Relaxed point defects in Sr4Ba6V6O25 (P1)

Each is one defect in a periodic cell, named by the atoms that it adds and removes. Nearby atoms may have rearranged, and its site needn't be the most stable one. Unless it was free, the lattice is the bulk crystal's, which may come from another functional.

One interstitial O atom (Ba12O51Sr8V12), relaxed in r2SCAN with the lattice free:
83
Lattice="10.3029 -0.0113 -0.0359 5.1151 8.8524 7.5748 15.4376 -8.9235 7.5958" pbc="T T T"
O 4.857 1.069 1.311
V 6.327 0.221 1.542
Ba 9.046 -1.936 1.63
O 6.125 -1.486 1.606
Sr 2.449 -0.014 1.64
O 10.421 0.07 2.019
O 11.163 -3.332 2.915
O 12.764 2.305 2.899
O 7.017 0.823 2.99
Ba 5.191 2.932 3.367
Ba 15.416 -2.991 3.587
O 13.492 -0.83 4.034
O 9.388 3.086 4.055
O 7.943 -2.315 4.162
Ba 11.729 2.154 5.348
O 14.531 4.469 5.295
O 19.746 -4.325 5.449
Ba 11.556 -2.488 5.368
O 14.498 1.411 5.442
V 13.213 5.551 5.442
O 12.053 -5.863 5.491
V 13.699 -5.406 5.524
V 18.333 -3.351 5.496
V 14.159 -0.265 5.501
Ba 7.551 0.068 5.463
O 6.94 2.816 5.467
V 8.539 3.439 5.499
O 16.883 -4.264 5.563
O 8.55 5.145 5.697
O 13.818 -3.702 5.786
O 15.602 -1.171 5.776
O 11.756 4.715 5.839
O 13.64 6.772 6.54
O 14.55 -6.326 6.673
O 12.951 -0.562 6.667
O 9.418 2.664 6.732
O 18.338 -2.287 6.82
Sr 20.499 -5.942 7.233
Sr 15.459 3.069 7.184
Sr 15.598 -3.056 7.464
Sr 10.225 5.842 7.47
O 17.699 -6.704 7.802
O 16.241 5.693 7.763
O 22.882 -8.308 7.93
O 21.405 -2.904 7.867
O 17.892 0.516 8.013
O 12.169 1.972 7.969
O 22.463 -5.298 8.841
O 15.179 1.066 8.78
O 13.827 4.093 8.782
O 19.105 -4.692 9.004
O 17.33 3.511 8.952
V 17.687 -5.649 9.125
V 22.402 -3.602 9.057
O 23.931 -2.807 9.065
V 16.639 0.224 9.136
V 12.423 3.189 9.127
V 17.197 5.216 9.075
O 18.691 6.058 9.119
Sr 24.616 -6.867 9.213
O 16.208 -4.757 9.192
O 10.981 4.135 9.249
O 16.391 -1.46 9.26
Sr 12.912 -0.102 9.255
Sr 19.43 2.15 9.259
Ba 19.335 -1.99 9.396
O 20.811 0.183 10.197
O 21.569 -3.344 10.529
O 23.088 2.323 10.529
O 17.242 0.871 10.591
Ba 15.403 2.922 10.98
Ba 25.664 -3.079 11.175
O 18.027 -2.548 11.618
O 23.851 -0.874 11.589
O 20.396 -0.281 11.561
O 19.575 3.127 11.604
Ba 21.875 1.868 12.806
Ba 21.693 -2.3 12.918
Ba 18.003 0.086 12.957
O 24.862 1.338 12.995
V 24.532 -0.337 13.067
O 25.958 -1.258 13.332
O 23.345 -0.648 14.252
